Relaxed crystal structures

GdAuGe (P63mc), relaxed in r2SCAN:
{"group": "P6_3mc", "cell": {"a": 4.437, "c": 7.532}, "sites": [["Gd", "2a", 0, 0, 0], ["Au", "2b", "1/3", "2/3", 0.222], ["Ge", "2b", "1/3", "2/3", 0.788]]}

LaAuSn (P63mc), relaxed in r2SCAN:
{"group": "P6_3mc", "cell": {"a": 4.804, "c": 16.444}, "sites": [["La", "2b", "1/3", "2/3", 0.619], ["La", "2b", "1/3", "2/3", 0.8628], ["Au", "2a", 0, 0, 0.216], ["Au", "2b", "1/3", "2/3", 0.4372], ["Sn", "2a", 0, 0, -0.0042], ["Sn", "2b", "1/3", "2/3", 0.2492]]}

LaAuSn (P63mc), relaxed in r2SCAN:
{"group": "P6_3mc", "cell": {"a": 4.838, "c": 24.557}, "sites": [["La", "2b", "1/3", "2/3", 0.5755], ["La", "2a", 0, 0, 0.2454], ["La", "2b", "1/3", "2/3", 0.4132], ["Au", "2a", 0, 0, 0.1235], ["Au", "2b", "1/3", "2/3", 0.2909], ["Au", "2b", "1/3", "2/3", 0.9764], ["Sn", "2a", 0, 0, -0.0006], ["Sn", "2b", "1/3", "2/3", 0.1626], ["Sn", "2b", "1/3", "2/3", 0.8317]]}

AcAuSn (P63mc), relaxed in r2SCAN:
{"group": "P6_3mc", "cell": {"a": 4.771, "c": 8.836}, "sites": [["Ac", "2a", 0, 0, 0], ["Au", "2b", "1/3", "2/3", 0.2349], ["Sn", "2b", "1/3", "2/3", 0.7584]]}
